Relaxed crystal structures

Sb2AsS2 (C2/m), relaxed in PBE:
{"group": "C2/m", "cell": {"a": 11.077, "b": 3.992, "c": 12.968, "beta": 116.48}, "sites": [["Sb", "4i", 0.0498, 0, 0.3311], ["Sb", "4i", 0.1947, 0, 0.1013], ["As", "4i", 0.3948, 0, 0.511], ["S", "4i", 0.2018, 0, 0.7376], ["S", "4i", 0.4, 0, 0.0725]]}

CuSbS2 (Pnma), relaxed in PBE:
{"group": "Pnma", "cell": {"a": 6.139, "b": 3.833, "c": 14.5}, "sites": [["Sb", "4c", 0.2321, 0.25, 0.0635], ["Cu", "4c", 0.7525, 0.75, 0.172], ["S", "4c", 0.6281, 0.25, 0.0975], ["S", "4c", 0.1264, 0.75, 0.1779]]}

OsSbS (P21/c), relaxed in PBE:
{"group": "P2_1/c", "cell": {"a": 6.284, "b": 6.195, "c": 6.29, "beta": 111.59}, "sites": [["Os", "4e", 0.2965, 0.0144, 0.3024], ["S", "4e", 0.3535, 0.367, 0.1798], ["Sb", "4e", 0.1485, 0.6305, 0.3724]]}

YSbO2S (P21/m), relaxed in PBE:
{"group": "P2_1/m", "cell": {"a": 4.259, "b": 3.693, "c": 12.915, "beta": 89.73}, "sites": [["Y", "2e", 0.2488, 0.25, 0.0824], ["O", "2e", 0.7496, 0.25, 0.0264], ["Sb", "2e", 0.2272, 0.75, 0.3463], ["O", "2e", 0.251, 0.75, 0.1945], ["S", "2e", 0.8207, 0.25, 0.3622]]}

YSbO2S (P2/c), relaxed in PBE:
{"group": "P2/c", "cell": {"a": 5.637, "b": 12.914, "c": 5.629, "beta": 99.79}, "sites": [["Y", "2e", 0, 0.0826, 0.25], ["Y", "2f", 0.5, 0.9186, 0.25], ["O", "4g", 0.7507, 0.0277, 0.5001], ["O", "4g", 0.2523, 0.1954, 0.5032], ["Sb", "4g", 0.246, 0.3475, 0.4984], ["S", "4g", 0.7929, 0.3673, 0.4569]]}

LuSbO2S (P2/c), relaxed in PBE:
{"group": "P2/c", "cell": {"a": 5.568, "b": 12.815, "c": 5.562, "beta": 100.58}, "sites": [["Lu", "2e", 0, 0.0803, 0.25], ["Lu", "2f", 0.5, 0.921, 0.25], ["O", "4g", 0.7506, 0.0299, 0.5001], ["O", "4g", 0.2517, 0.1917, 0.503], ["Sb", "4g", 0.2497, 0.3454, 0.5026], ["S", "4g", 0.7914, 0.3683, 0.4573]]}

HfSbNS (P21/m), relaxed in PBE:
{"group": "P2_1/m", "cell": {"a": 6.149, "b": 3.797, "c": 14.736, "beta": 105.7}, "sites": [["Hf", "2e", 0.1455, 0.75, 0.0911], ["Hf", "2e", 0.6427, 0.25, 0.0921], ["N", "2e", 0.4597, 0.75, 0.0596], ["N", "2e", 0.9667, 0.25, 0.0622], ["S", "2e", 0.8847, 0.75, 0.2159], ["S", "2e", 0.393, 0.25, 0.2189], ["Sb", "2e", 0.5851, 0.25, 0.3874], ["Sb", "2e", 0.934, 0.75, 0.3854]]}

HfSbNS (P-1), relaxed in PBE:
{"group": "P-1", "cell": {"a": 4.131, "b": 7.198, "c": 13.288, "alpha": 103.89, "beta": 96.37, "gamma": 90.8}, "sites": [["Hf", "2i", 0.2752, 0.1541, 0.0689], ["Hf", "2i", 0.2748, 0.6559, 0.0659], ["N", "2i", 0.7587, 0.1334, 0.0258], ["N", "2i", 0.7591, 0.6376, 0.0216], ["S", "2i", 0.333, 0.4807, 0.219], ["S", "2i", 0.3445, 0.9659, 0.2196], ["Sb", "2i", 0.6165, 0.6484, 0.3913], ["Sb", "2i", 0.1412, 0.9385, 0.3841]]}
